Relaxed structures: amorphous SiO2/HfO2 with an oxide layer of 75% Dy and 25% P

Each slab has the added oxide between SiO2 below and HfO2 above. Learned potentials melted, quenched and relaxed it. DFT then relaxed only its middle, for up to 12 steps.

A slab (Dy6Hf24O110P2Si24), relaxed in r2SCAN:
166
Lattice="10.5 0 0 0 10.5 0 0 0 29" pbc="T T F"
O 3.003 5.303 5.004
O 2.218 7.992 5.037
O 0.328 6.162 5.237
O 0.389 10.054 5.274
Si 1.937 6.441 5.542
O 3.007 0.001 5.567
O 3.948 2.685 5.558
O 8.006 0.011 5.695
Si 4.059 4.326 5.85
O 5.602 4.932 5.784
O 9.13 8.247 5.763
Si 1.809 9.397 5.8
O 8.254 5.712 6.002
Si 9.542 6.713 6.115
Si 9.46 9.825 6.058
Si 3.913 1.186 6.277
O 5.473 0.71 6.433
Si 6.841 5.403 6.782
Si 6.946 0.243 6.939
O 2.064 6.485 7.167
O 3.537 4.511 7.331
O 1.465 8.93 7.362
O 9.767 10.467 7.548
O 6.519 6.773 7.605
O 10.076 6.903 7.642
O 3.166 1.264 7.722
O 7.048 4.171 7.837
O 6.835 9.361 7.808
O 7.665 1.368 7.89
Si 1.074 7.456 8.003
Si 9.141 1.09 8.564
Si 6.793 7.977 8.664
O 10.055 2.446 8.8
Si 3.937 4.435 8.981
Si 3.24 1.359 9.348
Si 6.949 4.103 9.453
O 3.625 2.936 9.557
O 5.458 4.729 9.558
O 0.947 7.416 9.58
O 8.084 7.661 9.565
O 8.48 4.632 9.711
O 5.609 8.313 9.681
O 3.169 5.612 9.792
O 8.92 0.292 9.931
Si 9.811 3.69 9.864
O 4.308 0.254 9.967
O 0.494 4.776 10.005
O 1.897 1.082 10.25
O 3.28 8.238 10.345
O 6.963 2.893 10.602
Si 0.46 6.288 10.643
Si 4.59 9.201 10.563
Si 3.135 6.741 10.967
O 9.569 2.849 11.229
Si 8.229 7.464 11.188
O 9.607 6.62 11.393
Si 9.009 10.427 11.493
O 1.652 6.536 11.713
Si 1.574 0.602 11.801
Si 8.063 2.531 11.755
O 8.527 8.946 11.825
O 7.032 6.726 11.89
O 0.03 0.165 11.969
O 5.164 9.415 12.062
O 7.965 0.982 12.199
O 3.97 6.724 12.312
O 2.514 9.859 12.259
O 2.128 1.667 12.911
Dy 4.287 0.748 13.005
O 8.095 3.406 13.149
O 5.029 2.785 13.253
Dy 5.683 7.118 13.51
O 10.338 4.517 13.74
Dy 2.316 8.168 13.654
P 9.322 3.383 14.134
O 10.056 2.09 14.228
O 1.791 6.206 14.523
Si 4.851 3.653 14.566
O 4.856 5.257 14.661
O 4.138 8.249 14.824
Si 0.376 5.567 14.908
O 9.793 6.77 14.937
O 7.35 7.23 14.917
O 1.102 9.653 14.976
O 3.893 0.651 15.137
Dy 1.559 1.317 15.089
O 8.693 3.853 15.423
O 3.503 3.208 15.506
O 5.974 3.113 15.714
P 8.547 7.219 15.809
Dy 2.986 5.328 16.245
O 0.705 4.851 16.321
O 8.923 8.618 16.285
Hf 4.702 1.695 16.663
Hf 4.355 8.652 16.799
O 8.396 6.089 16.897
Hf 0.342 9.438 16.857
O 0.212 1.085 16.959
Hf 7.435 4.008 16.961
O 3.012 7.211 17.268
O 5.818 7.444 17.33
O 2.422 9.827 17.318
O 5.517 10.408 17.256
O 0.195 7.542 17.802
O 3.269 1.862 18.036
O 6.312 2.272 18.048
O 8.826 3.31 18.146
O 2.81 4.883 18.434
Dy 10.289 5.223 18.386
O 6.635 4.947 18.55
O 9.961 9.984 18.72
Hf 10.077 1.635 18.833
O 4.199 8.732 19.02
Hf 6.508 0.084 19.066
O 0.692 3.355 19.116
Hf 6.55 7.025 19.118
O 7.375 8.876 19.224
Hf 2.894 10.264 19.212
Hf 2.947 6.992 19.287
Hf 2.694 3.143 19.462
Hf 10.158 8.188 19.578
Hf 6.406 3.33 19.745
O 1.637 8.764 19.738
O 8.101 1.184 19.792
O 8.549 6.452 19.759
O 4.787 0.651 19.949
O 1.405 1.081 19.88
O 1.079 6.266 19.93
O 4.781 6.349 19.937
O 4.609 3.566 20.002
O 3.007 2.27 21.546
O 6.504 2.27 21.542
O 10.005 2.272 21.543
O 3.007 7.517 21.529
O 6.511 7.521 21.528
O 10.014 7.518 21.526
O 3.01 4.988 21.729
O 6.509 4.991 21.721
O 10.009 4.99 21.726
O 3.008 10.242 21.733
O 6.507 10.244 21.737
O 10.01 10.244 21.73
Hf 1.259 0.859 22.025
Hf 4.758 0.859 22.029
Hf 8.259 0.859 22.026
Hf 1.26 6.105 22.009
Hf 4.759 6.107 22.008
Hf 8.259 6.108 22.007
Hf 3.009 3.523 23.127
Hf 6.508 3.526 23.122
Hf 10.007 3.524 23.125
Hf 3.008 8.766 23.117
Hf 6.509 8.768 23.118
Hf 10.011 8.767 23.114
O 1.254 2.225 23.499
O 4.76 2.228 23.502
O 8.256 2.23 23.498
O 1.259 4.668 23.543
O 4.76 4.672 23.543
O 8.256 4.674 23.541
O 1.258 7.469 23.485
O 4.762 7.474 23.48
O 8.261 7.475 23.48
O 1.259 9.911 23.546
O 8.262 9.916 23.547
O 4.755 9.915 23.552

A slab (Dy6Hf24O110P2Si24), relaxed in r2SCAN:
166
Lattice="10.5 0 0 0 10.5 0 0 0 29" pbc="T T F"
O 5.545 3.432 5.149
O 0.218 3.483 5.144
O 7.656 1.917 5.218
O 2.867 2.865 5.182
O 0.972 0.906 5.28
O 0.403 8.743 5.338
O 8.999 10.304 5.337
O 10.279 6.094 5.455
O 8.203 4.44 5.553
Si 1.363 2.436 5.671
Si 7.058 3.302 5.766
Si 9.795 4.607 5.904
O 2.228 7.192 5.867
Si 0.024 10.211 5.859
Si 4.264 2.882 6.028
Si 7.805 0.562 6.082
Si 0.621 7.326 6.078
O 6.435 10.212 6.078
O 4.045 9.175 6.327
O 4.459 1.349 6.557
Si 3.308 7.849 6.876
Si 5.028 10.358 6.861
O 4.31 6.599 7.166
O 1.403 2.57 7.292
O 6.815 3.069 7.336
O 4.238 3.925 7.286
O 10.083 4.404 7.516
O 0.079 10.281 7.496
O 8.265 0.832 7.627
O 2.075 5.135 7.697
O 0.199 7.421 7.662
Si 3.682 5.298 7.919
Si 1.043 3.939 8.092
O 2.537 8.238 8.265
O 5.268 10.115 8.44
Si 9.358 0.05 8.549
Si 6.633 3.395 8.862
Si 1.147 7.823 8.943
O 8.494 9.212 8.988
O 7.502 4.554 9.39
O 4.113 5.565 9.47
O 5.586 2.52 9.605
O 1.116 3.741 9.673
O 9.608 0.942 9.836
O 7.265 7.037 9.998
O 0.377 8.696 9.989
Si 5.021 9.675 9.978
O 1.912 6.751 10.065
O 4.249 8.26 10.111
Si 7.756 8.554 10.269
Si 3.552 6.81 10.39
O 4.312 0.442 10.7
Si 7.863 5.64 10.669
O 6.483 9.515 10.678
O 3.311 2.9 10.843
O 9.442 5.769 10.842
Si 4.668 2.037 10.937
Si 1.712 3.103 11.052
O 1.012 1.694 11.308
Si 9.954 1.245 11.418
Dy 0.236 7.272 11.646
O 8.65 8.47 11.62
O 7.11 5.068 11.932
O 8.914 2.292 12.005
O 3.743 6.562 11.964
O 5.571 2.175 12.219
O 1.357 4.062 12.327
O 10.036 10.421 12.36
O 1.957 8.263 12.882
Si 9.101 9.273 13.038
Si 3.477 7.718 13.117
O 4.651 8.832 13.273
Dy 6.076 0.392 13.382
Dy 7.947 3.706 13.395
O 9.973 8.012 13.61
O 7.871 9.861 13.823
O 2.186 2.104 13.896
Si 1.284 3.436 13.881
O 10.215 3.287 14.415
O 3.314 6.999 14.581
O 7.172 2.046 14.655
O 1.863 4.605 14.868
Hf 1.115 8.632 14.873
O 8.185 5.115 15.174
O 10.39 10.043 15.184
O 5.095 0.41 15.276
O 4.468 3.156 15.277
O 2.714 9.76 15.343
Hf 3.133 1.239 15.459
Hf 3.845 5.038 15.543
O 5.468 6.161 15.463
Dy 9.22 1.266 15.604
Dy 4.759 8.521 15.569
Dy 10.255 5.077 16.019
O 1 7.122 16.24
O 6.904 8.076 16.298
O 1.371 1.83 16.388
Hf 6.019 2.192 16.487
O 7.631 0.019 16.706
Hf 7.001 5.801 16.749
O 7.983 2.508 17.083
O 4.05 1.613 17.233
P 7.532 9.102 17.265
O 5.827 4.221 17.39
O 3.354 5.428 17.416
O 8.846 5.515 17.629
O 3.899 8.288 17.567
O 8.912 8.561 17.591
P 0.857 2.131 17.822
O 0.359 3.617 17.773
O 10.074 1.256 17.908
Hf 2.114 7.219 17.994
O 6.598 9.217 18.488
O 6.019 6.553 18.614
O 6.133 1.627 18.664
O 1.155 8.77 18.698
Hf 8.169 1.638 18.903
O 1.892 1.825 18.861
O 1.008 5.922 18.918
Hf 4.645 5.114 18.998
Hf 4.116 1.523 19.191
Hf 9.823 5.06 19.312
Hf 4.946 8.38 19.281
Hf 9.861 8.652 19.381
O 3.611 6.804 19.722
O 8.757 3.31 19.779
O 3.88 3.418 19.781
O 3.906 10.126 19.765
O 8.801 10.326 19.781
O 9.023 6.855 19.86
O 4.905 1.546 21.444
O 10.156 1.547 21.446
O 4.908 5.049 21.446
O 10.158 5.048 21.447
O 4.907 8.547 21.447
O 10.157 8.547 21.446
O 2.378 1.545 21.64
O 7.629 1.545 21.64
O 2.378 5.043 21.641
O 7.63 5.044 21.642
O 2.379 8.543 21.642
O 7.629 8.544 21.642
Hf 3.492 3.294 21.929
Hf 8.744 3.294 21.93
Hf 3.494 6.794 21.931
Hf 8.743 6.795 21.93
Hf 3.492 10.294 21.929
Hf 8.743 10.294 21.928
Hf 0.907 1.543 23.03
Hf 6.156 1.543 23.03
Hf 0.907 5.043 23.032
Hf 6.157 5.043 23.031
Hf 0.907 8.541 23.031
Hf 6.157 8.542 23.03
O 4.861 3.297 23.401
O 10.111 3.296 23.404
O 4.86 6.797 23.405
O 10.11 6.798 23.406
O 4.86 10.298 23.402
O 10.111 10.296 23.403
O 2.053 3.293 23.455
O 7.303 3.292 23.454
O 2.052 6.79 23.454
O 7.302 6.792 23.453
O 2.052 10.292 23.452
O 7.302 10.292 23.452

A slab (Dy6Hf24O110P2Si24), relaxed in r2SCAN:
166
Lattice="10.5 0 0 0 10.5 0 0 0 29" pbc="T T F"
O 1.528 5.65 5.006
O 10.086 7.745 5.106
O 4.692 8.739 5.147
O 2.357 2.89 5.208
O 7.409 8.107 5.194
O 2.846 0.21 5.255
O 0.362 1.265 5.281
O 3.949 4.829 5.631
O 2.122 8.178 5.626
Si 0.961 7.053 5.688
O 8.904 10.155 5.675
Si 1.901 1.433 5.769
Si 2.369 4.428 5.761
Si 8.849 8.543 5.827
O 8.444 2.309 5.907
O 6.804 4.389 5.92
Si 3.306 9.261 5.854
Si 5.981 8.136 5.957
Si 9.491 1.085 6.127
Si 5.364 5.053 6.401
O 5.612 6.641 6.441
Si 8.04 3.655 6.73
O 9.398 4.539 6.982
O 1.598 4.3 7.217
O 0.579 6.617 7.205
O 6.166 9.104 7.265
O 1.927 1.31 7.402
O 8.875 8.168 7.401
O 3.611 9.394 7.453
O 9.86 1.13 7.714
Si 0.256 5.11 7.72
O 5.057 4.369 7.832
O 7.438 3.297 8.207
Si 4.966 9.235 8.344
Si 0.757 1.27 8.519
Si 6.075 3.79 8.959
Si 8.817 8.184 8.996
O 4.824 7.854 9.203
O 0.127 5.239 9.339
O 8.036 6.848 9.387
O 5.14 10.437 9.374
O 1.007 10.468 9.42
O 0.875 2.531 9.517
O 10.335 8.146 9.579
O 8.089 9.467 9.694
O 5.284 2.665 9.819
O 6.466 4.885 10.029
O 2.466 8.419 10.108
Si 1.02 9.049 10.169
Si 3.901 7.761 10.541
Si 7.445 5.99 10.64
Si 1.434 2.855 11.002
Si 10.364 5.387 10.957
Si 5.125 10.376 10.988
O 2.997 3.28 11.059
Si 4.452 2.584 11.197
O 3.635 6.372 11.207
Si 8.071 10.052 11.213
O 9.224 0.712 11.325
O 8.775 5.253 11.269
O 6.61 0.183 11.531
O 4.14 1.023 11.521
O 4.612 8.93 11.546
O 0.634 4.098 11.629
O 6.622 6.834 11.669
O 0.664 9.44 11.747
O 0.447 6.589 11.873
O 1.178 1.578 11.961
Si 0.082 0.433 12.161
O 5.372 3.14 12.418
O 8.316 8.958 12.36
Dy 2.752 5.921 13.076
Dy 9.962 7.91 13.411
Dy 6.372 7.956 13.411
O 10.21 0.198 13.701
P 5.098 3.521 13.942
O 3.737 4.175 13.93
O 4.245 7.262 13.851
O 6.243 4.461 14.323
O 8.16 7.01 14.31
O 1.348 7.123 14.464
O 5.153 2.263 14.809
Dy 3.578 8.908 14.983
O 5.632 9.539 14.984
O 2.005 10.402 14.983
Si 0.457 0.131 15.168
Dy 8.006 5.129 15.354
O 10.14 9.312 15.722
O 8.088 1.787 15.848
O 0.085 1.585 15.863
Dy 6.044 0.822 16.177
O 2.339 4.995 16.327
Hf 1.337 6.636 16.387
O 9.656 6.528 16.533
P 9.345 2.201 16.594
O 9.511 3.746 16.567
O 2.75 8.051 16.834
O 7.239 5.111 17.349
Hf 9.33 8.414 17.351
O 4.331 0.08 17.821
O 1.199 0.146 17.949
O 9.394 1.692 18.043
O 6.423 1.851 18.093
O 7.932 9.661 18.093
Hf 2.606 4.32 18.207
O 4.422 5.452 18.159
O 0.825 5.575 18.206
Hf 2.716 9.502 18.312
Hf 9.115 5.238 18.394
O 0.476 8.178 18.381
O 4.107 2.976 18.546
Hf 6.013 4.09 18.705
O 8.389 7.22 18.785
O 1.306 2.998 18.936
O 8.182 3.688 19.245
O 5.612 8.182 19.224
Hf 0.801 1.249 19.509
Hf 4.715 1.342 19.529
Hf 7.832 1.724 19.624
Hf 4.437 6.697 19.702
O 2.778 8.018 19.704
Hf 7.353 8.71 19.722
Hf 1.042 6.8 19.792
O 2.731 0.419 20.056
O 2.625 5.459 20.093
O 6.376 0.104 20.176
O 9.519 0.44 20.214
O 6.014 5.477 20.183
O 9.862 5.658 20.22
O 6.069 2.724 20.281
O 0.903 1.529 21.817
O 4.404 1.527 21.819
O 7.906 1.53 21.819
O 0.906 6.777 21.817
O 4.405 6.778 21.814
O 7.904 6.78 21.816
O 0.908 4.251 22.013
O 4.407 4.251 22.014
O 7.906 4.253 22.012
O 0.911 9.502 22.015
O 4.407 9.501 22.015
O 7.907 9.503 22.013
Hf 2.659 0.116 22.304
Hf 6.157 0.116 22.303
Hf 9.659 0.116 22.302
Hf 2.657 5.366 22.301
Hf 6.157 5.366 22.3
Hf 9.657 5.366 22.299
Hf 0.907 2.779 23.402
Hf 4.407 2.781 23.403
Hf 7.907 2.781 23.402
Hf 0.908 8.029 23.401
Hf 4.407 8.028 23.401
Hf 7.906 8.03 23.401
O 2.655 1.488 23.774
O 6.157 1.488 23.774
O 9.657 1.484 23.774
O 2.657 3.929 23.831
O 6.157 3.928 23.828
O 9.657 3.925 23.824
O 2.659 6.737 23.771
O 6.155 6.737 23.771
O 9.656 6.734 23.771
O 2.658 9.178 23.833
O 6.157 9.177 23.829
O 9.658 9.174 23.825

A slab (Dy6Hf24O110P2Si24), relaxed in r2SCAN:
166
Lattice="10.5 0 0 0 10.5 0 0 0 30" pbc="T T F"
O 2.196 9.582 5.462
O 3.457 1.497 5.602
O 4.907 9.695 5.621
O 2.229 6.995 5.747
O 3.56 4.339 5.845
O 10.252 8.343 5.978
Si 3.481 10.419 6.033
Si 1.383 8.343 6.181
O 7.583 8.795 6.232
Si 3.714 2.834 6.531
Si 2.72 5.62 6.511
O 10.402 2.577 6.742
Si 6.082 9.27 6.697
O 9.355 0.16 6.817
O 1.267 4.969 6.832
Si 9.071 9.065 6.888
O 5.261 2.635 7.052
O 6.335 0.138 7.513
Si 0.986 3.529 7.506
Si 9.438 1.567 7.598
O 2.467 2.821 7.628
O 5.471 8.047 7.561
O 3.37 10.364 7.673
O 7.912 2.169 7.751
O 3.667 6.087 7.758
O 1.453 8.596 7.787
Si 6.341 1.71 7.868
O 9.073 8.654 8.477
Si 4.519 7.212 8.57
Si 2.511 9.425 8.691
O 0.241 3.894 8.879
O 10.253 1.353 8.992
O 9.43 6.233 9.218
O 3.45 8.221 9.281
O 6.118 1.99 9.459
O 5.501 6.473 9.632
Si 9.223 7.769 9.821
O 1.665 10.181 9.809
Si 10.123 4.921 9.902
Si 0.616 0.833 10.25
O 4.041 1.163 10.598
O 3.417 3.882 10.631
O 1.514 2.072 10.715
Si 5.68 1.274 10.821
O 0.031 7.941 10.828
O 7.996 8.205 10.769
O 9.073 4.174 10.899
O 0.842 5.453 10.877
Si 3.049 2.397 11.004
O 6.672 0.04 11.051
P 5.362 6.875 11.136
O 5.647 8.357 11.252
O 10.241 0.381 11.527
O 3.969 6.582 11.563
Si 0.37 6.715 11.845
Si 7.099 9.157 11.818
O 6.44 6.059 11.876
O 5.711 2.035 12.286
Si 9.115 4.59 12.475
Dy 2.987 4.941 12.45
O 9.462 6.196 12.519
O 3.125 2.495 12.719
O 1.558 6.738 12.906
O 8.438 9.569 12.873
Si 9.902 10.291 13.007
O 4.071 0.154 13.222
O 7.646 4.222 13.173
Si 4.452 1.736 13.283
O 10.13 3.763 13.38
Si 6.355 5.285 13.362
O 6.25 9.085 13.364
O 4.897 4.665 13.496
O 0.475 9.314 13.699
Si 4.737 9.353 13.96
O 3.822 8.069 14.083
O 9.712 0.916 14.208
O 6.851 6.257 14.521
Dy 1.808 7.971 14.681
O 4.705 2.138 14.848
Dy 8.839 2.843 14.831
O 7.206 1.284 15.249
Dy 7.548 9.553 15.191
O 5.147 9.995 15.429
Si 6.031 2.223 15.828
O 1.273 6.028 15.816
O 2.296 9.802 15.922
O 6.723 3.653 16.137
Dy 0.395 0.365 16.188
O 9.432 9.193 16.448
Hf 3.791 0.314 16.649
Dy 6.931 5.967 16.611
O 6.573 8.174 16.551
O 9.841 2.353 16.706
O 9.504 5.138 16.686
P 0.376 5.771 16.98
O 2.442 1.82 17.051
O 5.412 1.733 17.261
O 0.289 6.989 17.924
O 0.973 4.705 18.05
O 5.116 6.471 17.992
O 4.433 9.72 18.229
O 0.568 10.008 18.302
Hf 9.457 3.395 18.361
O 7.929 7.179 18.37
Hf 9.461 8.673 18.437
O 4.234 3.989 18.536
O 7.626 4.583 18.467
Hf 6.047 8.262 18.466
O 7.671 9.741 18.458
Hf 2.388 3.101 18.624
Hf 6.121 3.152 18.775
O 8.052 2.114 18.991
O 0.458 2.306 19.249
O 2.839 1.555 19.762
Hf 4.377 5.747 19.804
O 2.665 6.81 19.817
Hf 4.236 0.148 20.043
Hf 7.575 0.446 20
Hf 0.942 0.455 19.97
O 5.765 1.568 19.96
Hf 0.905 5.979 20.021
Hf 7.927 5.969 20.017
O 6.072 6.951 20.206
O 9.685 7.177 20.194
O 9.591 4.542 20.253
O 9.5 10.023 20.34
O 2.345 4.339 20.397
O 6.006 4.342 20.449
O 6.007 9.578 20.43
O 2.485 9.675 20.489
O 0.769 0.331 22.08
O 4.266 0.33 22.08
O 7.768 0.331 22.082
O 0.77 5.583 22.098
O 4.269 5.582 22.099
O 7.771 5.584 22.099
O 0.771 3.06 22.289
O 4.274 3.057 22.288
O 7.773 3.059 22.29
O 0.77 8.305 22.281
O 4.271 8.305 22.283
O 7.77 8.305 22.282
Hf 2.523 4.174 22.585
Hf 6.022 4.174 22.585
Hf 9.521 4.175 22.584
Hf 2.521 9.422 22.565
Hf 6.021 9.422 22.564
Hf 9.521 9.421 22.565
Hf 0.772 1.585 23.668
Hf 4.272 1.583 23.668
Hf 7.772 1.585 23.669
Hf 0.77 6.841 23.678
Hf 4.27 6.842 23.679
Hf 7.77 6.841 23.679
O 2.522 0.296 24.033
O 6.019 0.296 24.032
O 9.524 0.294 24.033
O 2.522 2.735 24.104
O 6.024 2.734 24.107
O 9.522 2.734 24.107
O 2.519 5.549 24.053
O 6.02 5.55 24.053
O 9.519 5.549 24.054
O 2.519 7.991 24.098
O 6.02 7.992 24.1
O 9.52 7.991 24.1

A slab (Dy6Hf24O110P2Si24), relaxed in r2SCAN:
166
Lattice="10.5 0 0 0 10.5 0 0 0 30" pbc="T T F"
O 2.8 1.732 5.433
O 3.78 4.45 5.527
O 2.109 9.531 5.666
O 5.702 6.305 5.782
O 2.849 6.98 5.858
Si 3.501 2.99 6.216
Si 4.111 5.93 6.177
O 8.087 7.658 6.252
Si 2.239 0.499 6.364
Si 1.842 8.138 6.507
O 0.204 7.961 6.564
O 4.866 2.257 6.706
O 8.111 5.045 6.654
Si 7.133 6.383 6.654
O 0.777 1.049 6.791
O 9.102 10.183 6.769
Si 9.228 8.556 7.021
O 8.94 2.442 7.079
Si 9.775 1.052 7.378
O 2.535 3.349 7.48
O 3.264 0.193 7.645
Si 8.142 3.76 7.679
O 4.159 5.885 7.801
O 6.579 3.515 7.957
O 2.259 8.384 8.076
Si 5.511 2.351 8.18
O 6.653 6.576 8.196
O 4.837 8.443 8.21
Si 3.508 9.333 8.539
Si 5.133 6.892 8.644
O 8.918 8.432 8.612
O 6.283 1.079 8.826
O 9.939 0.973 8.998
Si 2.794 3.078 9.049
O 4.367 2.756 9.249
O 8.663 4.085 9.19
O 1.799 1.91 9.553
O 2.5 4.36 9.984
Si 8.545 8.69 10.139
O 3.751 9.795 10.065
Si 0.552 1.125 10.21
O 4.869 6.592 10.195
Si 6.907 0.942 10.332
O 7.886 10.162 10.397
Si 7.845 3.88 10.583
O 7.408 7.661 10.695
O 1.064 10.176 10.673
O 7.672 2.285 10.787
O 6.318 4.472 10.806
O 9.811 8.371 11.048
O 5.63 0.763 11.317
Si 5.269 5.545 11.37
Si 4.512 10.119 11.459
O 10.48 1.853 11.561
Si 2.48 4.271 11.614
O 8.809 4.661 11.58
O 1.893 7.819 11.607
Si 0.733 8.9 11.643
O 5.358 8.764 11.934
O 1.037 4.874 12.062
O 3.79 5.277 12.059
Si 6.715 7.868 12.135
O 2.768 2.861 12.233
Si 10.024 4.772 12.617
O 5.966 6.458 12.557
O 3.511 10.218 12.692
Dy 3.513 7.685 12.912
Si 10.173 1.839 13.181
O 0.411 9.309 13.179
O 7.694 8.441 13.252
O 9.732 6.137 13.431
O 9.002 0.777 13.533
O 9.817 3.437 13.565
Dy 3.076 1.568 13.953
Hf 9.178 9.384 14.145
O 0.845 1.673 14.284
O 4.997 2.597 14.42
Si 10.066 6.185 15.025
O 3.509 7.522 14.964
O 0.985 5.42 15.245
O 10.049 7.764 15.49
P 5.422 3.253 15.722
O 3.149 0.232 15.75
O 4.877 4.753 15.793
O 8.944 5.388 15.85
Dy 0.373 3.317 15.936
O 6.916 3.5 15.909
O 8.23 9.709 15.901
O 2.468 3.173 15.984
O 5.873 8.839 15.985
Dy 2.931 5.643 16.486
Dy 6.873 5.662 16.486
Hf 3.778 8.857 16.495
P 7.118 9.181 16.812
O 4.864 2.444 16.914
O 2.069 7.811 17.063
Hf 3.046 1.648 17.317
O 7.647 7.826 17.478
O 4.464 7.176 17.606
Hf 0.256 7.695 17.556
O 0.844 1.999 17.75
O 0.512 5.529 17.933
O 6.808 10.178 17.888
O 3.664 10.233 18.09
O 0.094 9.56 18.231
O 3.411 4.985 18.558
O 7.126 5.442 18.566
O 3.384 2.063 19.307
Hf 3.979 6.869 19.533
Hf 0.188 2.034 19.634
O 6.734 2.472 19.596
O 9.344 3.579 19.639
Hf 7.447 7.284 19.586
O 0.036 7.378 19.594
Dy 7.11 0.355 19.891
Hf 0.197 5.287 19.88
O 2.844 8.438 19.909
O 5.685 7.868 20.006
Hf 7.3 4.158 20.109
O 8.428 8.897 20.054
Hf 3.416 10.332 20.051
O 1.369 3.479 20.215
Hf 3.36 3.911 20.179
Hf 10.386 9.311 20.166
O 1.48 0.449 20.52
O 9.264 0.744 20.471
O 5.176 5.257 20.57
O 2.104 5.791 20.623
O 8.673 5.892 20.636
O 5.173 0.41 20.72
O 0.057 4.46 22.278
O 3.558 4.459 22.275
O 7.058 4.458 22.277
O 0.056 9.71 22.275
O 3.558 9.708 22.275
O 7.057 9.709 22.276
O 0.058 1.736 22.472
O 3.558 1.735 22.471
O 7.058 1.736 22.473
O 0.059 6.988 22.469
O 3.558 6.986 22.473
O 7.059 6.985 22.472
Hf 1.807 0.623 22.757
Hf 5.308 0.623 22.76
Hf 8.807 0.624 22.76
Hf 1.807 5.874 22.76
Hf 5.308 5.873 22.76
Hf 8.809 5.873 22.76
Hf 0.058 3.209 23.861
Hf 3.558 3.209 23.858
Hf 7.058 3.21 23.861
Hf 0.058 8.458 23.858
Hf 3.558 8.459 23.86
Hf 7.059 8.458 23.86
O 1.811 4.504 24.232
O 5.304 4.504 24.233
O 8.805 4.505 24.235
O 1.806 9.754 24.231
O 5.307 9.753 24.233
O 8.807 9.754 24.233
O 1.807 2.063 24.283
O 5.308 2.063 24.284
O 8.808 2.065 24.285
O 1.807 7.313 24.285
O 5.309 7.313 24.285
O 8.81 7.313 24.285
